Relaxed structures from a DFT study of the bcc Mo(110) / about 15 Å of melt-quenched TiN / bcc Mo(110) junction

They can include metastable forms and reference structures, such as a clean host or a free molecule. Learned potentials proposed many of the starting structures, and made any amorphous part.

One of the parted halves (Mo60N8Ti6), relaxed in r2SCAN with the first 24 atoms held:
74
Lattice="8.9117 0 0 -4.4559 9.4523 0 0 0 48" pbc="T T F"
Mo 2.735 0.966 39.384
Mo 7.191 0.966 39.384
Mo 0.507 2.541 39.384
Mo 4.963 2.541 39.384
Mo -1.721 4.117 39.384
Mo 2.735 4.117 39.384
Mo 0.507 5.692 39.384
Mo 4.963 5.692 39.384
Mo -1.721 7.267 39.384
Mo 2.735 7.267 39.384
Mo -3.949 8.843 39.384
Mo 0.507 8.843 39.384
Mo 0.507 0.966 41.612
Mo 4.963 0.966 41.612
Mo 2.735 2.541 41.612
Mo 7.191 2.541 41.612
Mo 0.507 4.117 41.612
Mo 4.963 4.117 41.612
Mo -1.721 5.692 41.612
Mo 2.735 5.692 41.612
Mo 0.507 7.267 41.612
Mo 4.963 7.267 41.612
Mo -1.721 8.843 41.612
Mo 2.735 8.843 41.612
N 2.892 5.338 29.268
N -0.117 3.911 29.577
Ti 1.152 5.288 30.211
Ti 3.585 6.808 30.22
Ti 3.818 4.021 30.472
Ti -1.717 4.156 30.538
Ti 0.705 2.53 30.711
Ti -1.535 7.642 30.692
N 5.671 2.869 31.113
N 2.002 7.105 31.223
N -0.208 8.928 31.318
N 2.017 3.929 31.353
N 4.481 5.605 31.403
N 1.816 1.009 31.453
Mo 4.99 1.142 32.237
Mo 5.1 7.171 32.647
Mo 0.508 7.381 32.608
Mo 2.787 2.492 32.691
Mo 7.248 2.541 32.663
Mo 2.711 5.577 32.659
Mo -1.568 5.804 32.678
Mo 2.832 8.649 32.664
Mo -1.791 9.025 32.732
Mo 0.344 0.878 32.841
Mo 0.461 4.122 32.845
Mo 5.135 4.156 32.762
Mo 7.104 0.966 34.878
Mo 0.525 2.538 34.942
Mo 4.965 2.515 34.897
Mo -1.727 4.115 34.93
Mo 0.555 5.697 34.945
Mo -1.703 7.263 34.938
Mo 2.754 7.29 34.877
Mo 0.494 8.852 34.85
Mo 2.745 0.954 34.959
Mo 2.777 4.118 34.966
Mo 4.971 5.716 34.956
Mo -3.952 8.837 34.956
Mo 7.191 2.539 37.138
Mo 0.521 7.271 37.139
Mo 2.723 8.85 37.139
Mo 0.491 0.958 37.154
Mo 4.96 0.967 37.16
Mo 2.733 2.534 37.161
Mo 0.502 4.121 37.162
Mo 4.976 4.114 37.168
Mo -1.716 5.694 37.159
Mo 2.739 5.685 37.171
Mo 4.953 7.261 37.156
Mo -1.709 8.838 37.157

One of the parted halves (Mo60N8Ti6, net moment 1.7 μB), relaxed in r2SCAN with the first 24 atoms held:
74
Lattice="8.9117 0 0 -4.4559 9.4523 0 0 0 48" pbc="T T F"
Mo 2.735 0.966 39.384
Mo 7.191 0.966 39.384
Mo 0.507 2.541 39.384
Mo 4.963 2.541 39.384
Mo -1.721 4.117 39.384
Mo 2.735 4.117 39.384
Mo 0.507 5.692 39.384
Mo 4.963 5.692 39.384
Mo -1.721 7.267 39.384
Mo 2.735 7.267 39.384
Mo -3.949 8.843 39.384
Mo 0.507 8.843 39.384
Mo 0.507 0.966 41.612
Mo 4.963 0.966 41.612
Mo 2.735 2.541 41.612
Mo 7.191 2.541 41.612
Mo 0.507 4.117 41.612
Mo 4.963 4.117 41.612
Mo -1.721 5.692 41.612
Mo 2.735 5.692 41.612
Mo 0.507 7.267 41.612
Mo 4.963 7.267 41.612
Mo -1.721 8.843 41.612
Mo 2.735 8.843 41.612
N 2.904 5.339 29.271
N -0.108 3.918 29.581
Ti 1.164 5.301 30.207
Ti 3.611 6.807 30.208
Ti 3.827 4.021 30.48
Ti -1.713 4.181 30.53
Ti -1.515 7.605 30.642
Ti 0.712 2.539 30.713
N 5.681 2.88 31.104
N 2.018 7.109 31.223
N -0.213 8.925 31.306
N 2.022 3.935 31.358
N 4.492 5.614 31.408
N 1.812 1.008 31.453
Mo 4.982 1.15 32.202
Mo 0.505 7.386 32.599
Mo 2.799 2.486 32.68
Mo 7.247 2.544 32.662
Mo 2.72 5.582 32.661
Mo -1.564 5.805 32.686
Mo 5.094 7.174 32.679
Mo 2.835 8.646 32.664
Mo -1.797 9.018 32.724
Mo 0.344 0.882 32.844
Mo 0.46 4.126 32.844
Mo 5.139 4.16 32.763
Mo 0.493 8.852 34.845
Mo 7.102 0.963 34.876
Mo 0.527 2.54 34.941
Mo 4.964 2.513 34.896
Mo -1.728 4.108 34.936
Mo 0.557 5.697 34.945
Mo -1.698 7.262 34.941
Mo 2.75 7.288 34.879
Mo 2.742 0.948 34.953
Mo 2.777 4.116 34.966
Mo 4.976 5.718 34.955
Mo -3.953 8.839 34.958
Mo 7.192 2.539 37.136
Mo 0.521 7.27 37.14
Mo 2.722 8.851 37.14
Mo 0.491 0.958 37.153
Mo 4.957 0.966 37.158
Mo 2.733 2.538 37.162
Mo 0.502 4.121 37.162
Mo 4.974 4.111 37.17
Mo -1.716 5.695 37.158
Mo 2.74 5.688 37.17
Mo 4.953 7.26 37.157
Mo -1.71 8.839 37.156
